Relaxed structures from a DFT study of Al substituting for Ir at the asymmetric 52.2° grain boundary (3 -4 0)/(2 -11 10) (Σ75) in CsCl-type IrAl

They can include metastable forms and reference structures, such as a clean host or a free molecule. Learned potentials proposed many of the starting structures, and made any amorphous part.

A form of the boundary (Al167Ir151), relaxed in r2SCAN:
318
Lattice="8.9808 0 -0.0013 -2.9936 14.968 0.0077 -2.8341 -4.2713 33.0683" pbc="T T T"
Ir 4.49 0 0
Ir 7.48 0.02 -0.001
Al 0.007 12.882 0.322
Al 3.001 12.885 0.324
Al 5.997 12.882 0.322
Ir -1.489 10.779 0.605
Ir 1.505 10.779 0.599
Ir 4.502 10.782 0.595
Al 0.005 8.673 0.905
Al 2.997 8.675 0.908
Al 5.989 8.676 0.914
Ir 1.491 6.583 1.186
Ir 4.484 6.585 1.189
Ir 7.48 6.583 1.19
Al -0.009 4.49 1.496
Al 2.98 4.49 1.49
Al 5.975 4.491 1.493
Ir 1.492 2.372 1.769
Ir 4.479 2.376 1.771
Ir 7.477 2.383 1.766
Al 0.006 0.287 2.122
Al 3 0.283 2.115
Al 5.987 0.286 2.117
Ir -1.484 13.173 2.415
Ir 1.506 13.179 2.39
Ir 4.508 13.174 2.395
Al 0.002 11.067 2.692
Al 3.022 11.067 2.679
Al 6 11.068 2.702
Ir -1.485 8.968 2.999
Ir 1.496 8.959 2.984
Ir 4.49 8.976 2.99
Al -0.016 6.874 3.329
Al 2.986 6.878 3.323
Al 5.971 6.875 3.315
Ir 1.48 4.786 3.547
Ir 4.465 4.781 3.549
Ir 7.464 4.778 3.551
Al 0.004 2.678 3.843
Al 5.949 2.672 3.838
Al 2.976 2.685 3.856
Ir 1.518 0.579 4.217
Ir 4.489 0.572 4.21
Ir 7.49 0.582 4.185
Al 3.031 13.462 4.541
Al -2.949 13.457 4.578
Al 0.011 13.467 4.587
Ir 1.528 11.349 4.692
Ir 4.523 11.364 4.743
Ir -1.48 11.361 4.77
Al 6.028 9.241 5.106
Al 0.066 9.246 5.212
Al 2.914 9.254 5.188
Ir -1.528 7.153 5.388
Ir 1.482 7.164 5.405
Ir 4.469 7.157 5.364
Al -0.021 5.096 5.702
Al 5.907 5.108 5.684
Ir 7.439 2.97 5.827
Al 2.969 5.111 5.753
Ir 1.482 2.984 5.897
Ir 4.449 2.964 5.901
Al 0.088 0.863 6.335
Al 5.941 0.839 6.409
Al 3.02 0.896 6.513
Ir 1.549 13.743 6.62
Ir 4.549 13.738 6.603
Al 0.17 11.576 6.736
Al 2.986 11.544 6.786
Ir -1.426 13.742 6.794
Al -2.975 11.601 6.911
Ir 4.526 9.497 7.046
Ir -1.403 9.556 7.186
Al -0.096 7.383 7.568
Al 2.9 7.575 7.577
Ir -1.639 5.361 7.738
Al 5.921 3.201 7.847
Al -0.181 3.296 7.827
Ir 1.354 5.335 7.865
Ir 4.417 5.415 7.888
Al 5.916 7.602 7.949
Al 2.9 3.314 7.983
Ir 7.575 1.082 8.28
Al 0.619 9.627 8.626
Al 3.432 -0.699 8.871
Al 4.358 10.91 8.947
Al -1.028 11.738 8.935
Ir 1.632 11.891 8.887
Al 3.422 13.786 9.008
Al 0.97 0.355 9.073
Ir -3.09 13.012 9.101
Al 5.519 1.293 9.72
Ir 3.033 1.766 9.825
Ir 7.125 3.479 9.951
Al 4.524 4.025 10.032
Al -0.268 5.531 9.981
Al 0.794 2.877 10.057
Ir 1.219 7.697 10.116
Ir 6.129 6.203 10.158
Al 3.578 6.68 10.153
Al -1.421 8.326 10.351
Al 2.492 9.845 10.715
Ir -0.043 10.497 10.876
Al -2.557 11.239 11.009
Ir 3.96 11.943 11.07
Al 1.493 12.656 11.221
Ir -0.988 13.305 11.216
Al -0.489 -0.889 11.333
Ir 6.054 -0.307 11.614
Al 3.584 0.304 11.681
Al -1.372 1.729 11.691
Ir 1.068 1.047 11.799
Ir 5.091 2.442 11.959
Al 2.613 3.187 11.967
Ir 0.108 3.887 12.146
Al 6.585 4.569 12.146
Al 1.613 5.922 12.15
Ir 4.095 5.263 12.238
Ir -0.888 6.66 12.343
Al 5.543 7.457 12.254
Ir 3.063 8.04 12.541
Al 0.585 8.712 12.6
Ir -1.948 9.451 12.764
Al 4.548 10.102 12.757
Ir 2.05 10.852 13.038
Al -0.475 11.574 13.123
Ir -2.973 12.267 13.273
Al 3.54 12.954 13.397
Ir 4.012 -1.344 13.534
Al 1.546 -0.636 13.58
Ir -0.926 0.088 13.738
Al 5.568 0.781 13.834
Ir 3.095 1.482 13.944
Al 0.579 2.179 13.992
Ir -1.917 2.871 14.11
Al 4.582 3.582 14.177
Ir 2.085 4.273 14.27
Al -0.428 4.98 14.345
Ir 6.077 5.68 14.422
Al 3.57 6.366 14.48
Ir 1.061 7.04 14.575
Al -1.42 7.748 14.639
Ir 5.056 8.443 14.743
Al 2.571 9.124 14.852
Ir 0.082 9.836 14.981
Al -2.424 10.527 15.066
Ir 4.062 11.229 15.215
Al 1.569 11.923 15.34
Ir -0.943 12.638 15.451
Al -0.437 -1.61 15.565
Ir 6.053 -0.922 15.683
Al 3.558 -0.209 15.799
Ir 1.076 0.49 15.89
Al -1.424 1.189 16.006
Ir 5.075 1.88 16.132
Al 2.575 2.585 16.2
Ir 0.083 3.271 16.294
Al -2.416 3.967 16.366
Ir 4.073 4.664 16.445
Al 1.574 5.356 16.535
Ir -0.925 6.048 16.625
Al 5.564 6.745 16.704
Ir 3.065 7.441 16.776
Al 0.573 8.127 16.87
Ir -1.927 8.833 16.938
Al 4.572 9.524 17.064
Ir 2.072 10.223 17.18
Al -0.41 10.922 17.271
Ir -2.904 11.634 17.387
Al 3.585 12.323 17.505
Ir 4.092 -1.925 17.618
Al 1.579 -1.21 17.73
Ir -0.914 -0.516 17.854
Al 5.573 0.186 18.003
Ir 3.066 0.877 18.089
Al 0.577 1.589 18.218
Ir -1.908 2.27 18.327
Al 4.569 2.964 18.431
Ir 2.087 3.672 18.495
Al -0.422 4.347 18.59
Ir -2.929 5.033 18.648
Al 3.577 5.733 18.725
Ir 1.063 6.44 18.8
Al -1.434 7.131 18.893
Ir 5.066 7.842 18.96
Al 2.569 8.534 19.078
Ir 0.053 9.23 19.126
Al -2.42 9.931 19.236
Ir 4.074 10.625 19.332
Al 1.602 11.349 19.49
Ir -0.864 12.057 19.536
Al -0.392 -2.241 19.673
Ir 6.121 -1.555 19.797
Al 3.624 -0.861 19.947
Ir 1.098 -0.14 20.032
Al -1.4 0.61 20.313
Ir 5.096 1.262 20.306
Al 2.563 2.001 20.47
Ir 0.085 2.673 20.529
Ir 4.036 4.053 20.727
Al -2.394 3.256 20.815
Ir -0.947 5.45 20.832
Al 1.535 4.791 20.92
Al -3.437 6.143 20.924
Ir 3.04 6.826 20.924
Al 0.535 7.525 21.103
Ir -1.943 8.271 21.111
Ir 2.08 9.666 21.271
Al 4.521 8.983 21.379
Al -0.436 10.409 21.389
Ir -2.905 11.019 21.456
Al 3.637 11.602 21.737
Al 1.656 -1.943 21.849
Ir 4.137 -2.593 21.854
Ir -0.812 -1.23 22
Al 5.705 -0.526 22.061
Ir 3.191 0.216 22.194
Al 0.656 0.868 22.355
Al 4.569 2.386 22.719
Al -0.43 4.033 22.917
Ir -2.98 4.51 22.912
Ir 1.929 3.016 22.954
Al -1.376 6.688 23.038
Al 2.354 7.836 23.013
Al 3.416 5.182 23.089
Ir -3.977 7.233 23.119
Ir 0.116 8.946 23.244
Al -2.37 9.419 23.35
Ir 6.238 -2.299 23.969
Al 2.178 10.358 23.997
Al -0.274 -3.073 24.062
Al 4.176 -1.025 24.135
Al -1.21 -0.197 24.123
Ir 1.516 -1.178 24.183
Al -0.284 11.412 24.199
Al 2.529 1.086 24.444
Ir -4.427 9.631 24.789
Al -2.768 3.111 25.121
Al 0.248 7.399 25.087
Ir -1.269 5.297 25.182
Ir 1.794 5.378 25.205
Al 3.329 7.417 25.243
Al -2.773 7.512 25.223
Ir 4.787 5.352 25.332
Al 0.248 3.138 25.493
Al 3.244 3.33 25.502
Ir 4.551 1.156 25.884
Ir -1.378 1.215 26.024
Al 6.123 -0.889 26.159
Ir 4.574 -3.029 26.276
Al 2.978 -0.864 26.334
Al 0.163 -0.832 26.284
Ir -1.401 -3.025 26.467
Ir 1.599 -3.03 26.45
Al 0.129 9.817 26.557
Al 3.06 9.849 26.735
Al -2.793 9.873 26.661
Ir -4.291 7.743 27.243
Ir -1.3 7.749 27.169
Ir 1.666 7.728 27.173
Al 0.179 5.602 27.317
Al -2.759 5.605 27.386
Al 3.169 5.617 27.368
Ir 1.666 3.549 27.665
Ir -1.321 3.556 27.706
Ir 4.676 3.56 27.682
Al 0.235 1.459 27.882
Al 3.083 1.467 27.858
Al -2.88 1.472 27.964
Ir -1.375 -0.652 28.327
Ir 4.628 -0.648 28.3
Ir 1.62 -0.636 28.378
Al 3.137 -2.754 28.483
Al 0.118 -2.749 28.529
Al 6.097 -2.744 28.492
Ir -4.341 10.131 28.885
Ir -1.341 10.14 28.86
Ir 1.63 10.134 28.853
Al -2.801 8.04 29.232
Al 0.172 8.028 29.214
Al 3.144 8.035 29.227
Ir -4.316 5.934 29.519
Ir -1.316 5.932 29.521
Ir 1.668 5.926 29.523
Al 0.162 3.834 29.747
Al 3.164 3.839 29.741
Al -2.823 3.838 29.755
Ir -1.342 1.737 30.08
Ir 4.633 1.745 30.071
Ir 1.652 1.754 30.086
Al -2.852 -0.355 30.368
Al 0.126 -0.354 30.391
Al 3.146 -0.354 30.378
Ir -1.36 -2.461 30.675
Ir 1.642 -2.467 30.68
Ir 4.632 -2.461 30.655
Al 3.142 10.426 30.948
Al -2.839 10.426 30.953
Al 0.148 10.43 30.955
Ir -4.329 8.33 31.304
Ir -1.33 8.336 31.299
Ir 1.656 8.341 31.301
Al -2.827 6.222 31.577
Al 0.168 6.223 31.58
Al 3.157 6.222 31.574
Ir -4.331 4.13 31.88
Ir -1.336 4.127 31.881
Ir 1.657 4.129 31.884
Al -2.841 2.037 32.156
Al 0.152 2.038 32.162
Al 3.143 2.04 32.165
Ir -1.354 -0.069 32.475
Ir 1.643 -0.066 32.471
Ir 4.637 -0.066 32.465
Al -2.849 -2.17 32.748
Al 0.147 -2.172 32.746
Al 3.141 -2.169 32.748
Ir -4.332 10.693 33.071

A form of the boundary (Al167Ir151), relaxed in r2SCAN:
318
Lattice="8.9808 0 -0.005 -2.9936 14.968 0.0032 3.2671 -4.2859 32.96" pbc="T T T"
Ir 4.49 0 0
Ir -1.496 14.959 0.011
Al 0.009 12.875 0.33
Al 3.003 12.877 0.324
Al 5.994 12.876 0.323
Ir -1.485 10.773 0.602
Ir 1.505 10.772 0.612
Ir 4.5 10.77 0.606
Al 0.003 8.672 0.923
Al 2.998 8.671 0.917
Al 5.99 8.672 0.913
Ir 1.492 6.584 1.194
Ir 4.485 6.587 1.184
Ir 7.477 6.589 1.188
Al -0.012 4.497 1.49
Al 2.986 4.496 1.489
Al 5.971 4.498 1.486
Ir 1.491 2.387 1.758
Ir 4.484 2.383 1.756
Ir 7.472 2.385 1.761
Al 2.998 0.286 2.115
Al 5.993 0.286 2.102
Al 8.982 0.285 2.108
Ir -1.479 13.157 2.407
Ir 1.51 13.168 2.405
Ir 4.503 13.177 2.382
Al 0.011 11.057 2.711
Al 3 11.061 2.697
Al 6.018 11.058 2.687
Ir -1.498 8.974 3.01
Ir 1.504 8.963 3.016
Ir 4.494 8.955 3.001
Al -0.017 6.881 3.325
Al 2.977 6.876 3.333
Al 5.98 6.884 3.333
Ir 4.471 4.792 3.55
Ir 7.457 4.793 3.547
Ir 1.479 4.781 3.551
Al -0.028 2.674 3.817
Al 2.997 2.677 3.836
Al 5.96 2.69 3.842
Ir 1.5 0.58 4.171
Ir 4.51 0.587 4.184
Ir 7.484 0.577 4.181
Al 3.016 13.461 4.549
Al 6.025 13.458 4.54
Al 0.039 13.455 4.56
Ir 4.536 11.338 4.697
Ir -1.463 11.343 4.779
Ir 1.509 11.351 4.763
Al 0.013 9.239 5.162
Al 3.062 9.245 5.209
Al 5.931 9.258 5.251
Ir 1.466 7.152 5.402
Ir 4.471 7.151 5.428
Ir 7.459 7.17 5.4
Al -0.076 5.107 5.671
Al 2.971 5.083 5.722
Ir 1.453 2.961 5.82
Al 5.953 5.108 5.752
Ir 4.462 2.978 5.9
Ir 7.452 2.966 5.859
Al 3.091 0.852 6.329
Al 8.921 0.831 6.369
Al 6.012 0.889 6.448
Ir -1.424 13.747 6.588
Ir 4.527 13.743 6.59
Al 3.143 11.595 6.707
Ir 1.58 13.757 6.67
Al 6.008 11.578 6.825
Al 0.043 11.617 6.943
Ir 1.603 9.548 7.184
Ir 7.528 9.54 7.185
Al 2.905 7.37 7.589
Al 5.85 7.562 7.587
Ir 1.358 5.341 7.722
Al 8.901 3.189 7.825
Al 2.778 3.211 7.871
Al 5.996 3.284 7.897
Ir 4.341 5.263 7.949
Ir 7.418 5.429 7.855
Al -0.056 7.579 7.902
Ir 1.548 1.045 8.255
Al 3.675 9.656 8.563
Al 6.281 -0.697 8.818
Ir 4.645 11.939 8.843
Al 1.993 11.738 8.926
Ir -0.022 13.133 9.017
Al 7.334 11.137 9.111
Al 6.487 13.756 9.124
Al 3.881 0.605 9.221
Al 8.507 1.29 9.699
Ir 6.06 1.83 9.812
Ir 1.122 3.505 9.909
Al 4.235 3.507 9.932
Al 7.535 4.057 10.01
Al 2.612 5.627 9.978
Ir 4.154 7.694 10.042
Al 6.584 6.783 10.127
Ir 0.111 6.226 10.154
Al 1.542 8.489 10.189
Ir -0.978 9.051 10.402
Al 5.552 9.851 10.634
Ir 3.032 10.496 10.835
Al 0.382 11.224 10.895
Al 4.712 12.602 11.183
Ir 2.082 13.258 11.155
Al 2.511 -1.026 11.309
Ir 9.098 -0.288 11.582
Al 6.618 0.264 11.603
Al 1.708 1.71 11.56
Ir 4.108 1.02 11.738
Ir 8.133 2.46 11.926
Al 5.671 3.116 12.016
Ir 3.151 3.868 12.067
Al 0.636 4.564 12.116
Al 4.63 5.918 12.097
Ir 7.104 5.27 12.207
Ir 2.129 6.672 12.301
Al -0.389 7.383 12.351
Ir 6.069 8.025 12.493
Al 3.603 8.716 12.543
Ir 1.086 9.445 12.711
Al 7.543 10.181 12.704
Ir 5.087 10.821 12.998
Al 2.577 11.566 13.067
Ir 0.097 12.225 13.212
Al 6.631 12.859 13.202
Ir 7.076 -1.362 13.466
Al 4.6 -0.658 13.502
Ir 2.122 0.065 13.67
Al 8.621 0.771 13.785
Ir 6.147 1.456 13.903
Al 3.619 2.154 13.926
Ir 1.139 2.863 14.048
Al 7.626 3.57 14.138
Ir 5.123 4.263 14.228
Al 2.617 4.97 14.268
Ir 0.131 5.67 14.386
Al 6.602 6.362 14.444
Ir 4.103 7.038 14.515
Al 1.608 7.748 14.596
Ir 8.082 8.445 14.7
Al 5.6 9.122 14.816
Ir 3.085 9.817 14.937
Al 0.605 10.529 15.035
Ir 7.1 11.221 15.167
Al 4.61 11.91 15.28
Ir 2.111 12.631 15.402
Al 2.614 -1.632 15.498
Ir 9.108 -0.953 15.603
Al 6.621 -0.241 15.739
Ir 4.135 0.47 15.834
Al 1.634 1.155 15.934
Ir 8.137 1.864 16.065
Al 5.628 2.564 16.146
Ir 3.137 3.254 16.229
Al 0.64 3.94 16.305
Ir 7.115 4.65 16.404
Al 4.618 5.343 16.481
Ir 2.121 6.036 16.558
Al 8.596 6.745 16.657
Ir 6.099 7.432 16.733
Al 3.608 8.121 16.816
Ir 1.099 8.821 16.898
Al 7.602 9.53 17.028
Ir 5.101 10.215 17.129
Al 2.615 10.927 17.223
Ir 0.128 11.638 17.359
Al 6.622 12.317 17.465
Ir 7.125 -1.945 17.56
Al 4.626 -1.225 17.682
Ir 2.136 -0.536 17.796
Al 8.631 0.156 17.927
Ir 6.151 0.868 18.025
Al 3.636 1.563 18.147
Ir 1.154 2.241 18.262
Al 7.628 2.937 18.366
Ir 5.132 3.647 18.447
Al 2.634 4.323 18.518
Ir 9.105 5.016 18.576
Al 6.619 5.716 18.694
Ir 4.113 6.423 18.734
Al 1.61 7.116 18.825
Ir 8.097 7.823 18.914
Al 5.617 8.532 19.036
Ir 3.089 9.23 19.06
Al 0.615 9.914 19.177
Ir 7.114 10.62 19.292
Al 4.636 11.343 19.461
Ir 2.159 12.047 19.496
Al 2.605 -2.173 19.761
Ir 9.139 -1.54 19.75
Al 6.659 -0.881 19.895
Ir 4.149 -0.136 19.964
Al 1.693 0.505 20.258
Ir 8.15 1.24 20.252
Al 5.633 1.97 20.419
Ir 3.167 2.661 20.47
Al 9.625 3.303 20.611
Ir 7.107 4.014 20.661
Ir 2.132 5.416 20.755
Al 8.6 6.122 20.846
Al 4.606 4.768 20.865
Ir 6.084 6.818 20.895
Al 3.565 7.569 20.946
Ir 1.103 8.225 21.036
Ir 5.128 9.665 21.224
Al 7.528 8.975 21.402
Al 2.617 10.421 21.36
Ir 0.138 10.974 21.38
Al 6.725 11.712 21.653
Ir 7.154 -2.573 21.807
Al 4.524 -1.917 21.779
Al 8.853 -0.538 22.067
Ir 6.204 0.189 22.127
Al 3.683 0.835 22.328
Ir 10.214 1.635 22.561
Al 7.694 2.196 22.774
Al 2.652 3.902 22.835
Ir 9.125 4.459 22.809
Ir 5.082 2.992 22.92
Al 6.624 5.058 22.984
Al 1.701 6.628 22.953
Al 5.001 7.178 23.031
Ir 8.113 7.181 23.054
Ir 3.176 8.856 23.15
Al 0.729 9.396 23.263
Al 5.355 10.08 23.741
Al 2.749 -3.07 23.838
Ir 9.257 -2.448 23.945
Al 1.902 -0.451 23.852
Al 7.243 -1.052 24.036
Ir 4.591 -1.254 24.12
Al 2.954 11.383 24.144
Al 5.56 1.029 24.399
Ir 7.688 9.641 24.708
Ir 4.895 5.423 25.014
Al 9.291 3.107 25.061
Ir 1.818 5.257 25.107
Al 3.24 7.402 25.065
Al 6.458 7.474 25.091
Al 9.315 7.497 25.132
Ir 7.878 5.344 25.24
Al 3.386 3.123 25.375
Al 6.331 3.315 25.374
Ir 1.708 1.145 25.778
Ir 7.633 1.137 25.778
Al 9.193 -0.932 26.019
Al 3.227 -0.893 26.137
Ir 7.656 -3.071 26.292
Al 6.093 -0.909 26.256
Ir 4.709 -3.057 26.373
Ir 10.66 -3.061 26.374
Al 3.223 9.797 26.515
Al 6.145 9.834 26.633
Al 0.315 9.854 26.593
Ir 1.784 7.719 27.103
Ir 4.774 7.707 27.062
Ir 7.783 7.725 27.143
Al 3.283 5.578 27.21
Al 6.265 5.603 27.24
Al 9.311 5.579 27.292
Ir 4.765 3.534 27.535
Ir 1.777 3.515 27.562
Ir 7.77 3.533 27.561
Al 3.304 1.427 27.711
Al 6.174 1.44 27.753
Al 9.222 1.446 27.801
Ir 7.727 -0.665 28.199
Ir 10.699 -0.657 28.183
Ir 4.699 -0.653 28.265
Al 3.211 -2.773 28.422
Al 6.22 -2.776 28.413
Al 9.197 -2.77 28.402
Ir 1.752 10.109 28.782
Ir 4.725 10.098 28.778
Ir 7.736 10.106 28.792
Al 3.276 7.996 29.12
Al 6.239 8.008 29.127
Al 9.264 8.012 29.145
Ir 1.778 5.892 29.416
Ir 4.764 5.893 29.412
Ir 7.756 5.904 29.411
Al 3.256 3.801 29.629
Al 6.259 3.809 29.629
Al 9.253 3.804 29.637
Ir 7.732 1.723 29.947
Ir 4.741 1.731 29.961
Ir 10.734 1.712 29.952
Al 3.218 -0.372 30.275
Al 6.236 -0.375 30.265
Al 9.225 -0.372 30.251
Ir 4.733 -2.492 30.58
Ir 7.726 -2.482 30.557
Ir 10.715 -2.472 30.555
Al 6.238 10.399 30.847
Al 0.254 10.4 30.854
Al 3.243 10.399 30.861
Ir 1.764 8.301 31.201
Ir 4.752 8.303 31.206
Ir 7.745 8.299 31.204
Al 3.265 6.187 31.476
Al 6.25 6.19 31.474
Al 9.247 6.188 31.472
Ir 1.759 4.097 31.774
Ir 4.751 4.099 31.778
Ir 7.744 4.101 31.768
Al 3.246 2.013 32.049
Al 6.238 2.014 32.046
Al 9.233 2.013 32.039
Ir 7.731 -0.086 32.35
Ir 4.736 -0.084 32.356
Ir 10.721 -0.088 32.361
Al 3.242 -2.191 32.639
Al 6.233 -2.192 32.638
Al 9.227 -2.189 32.633
Ir 10.732 -4.274 32.951
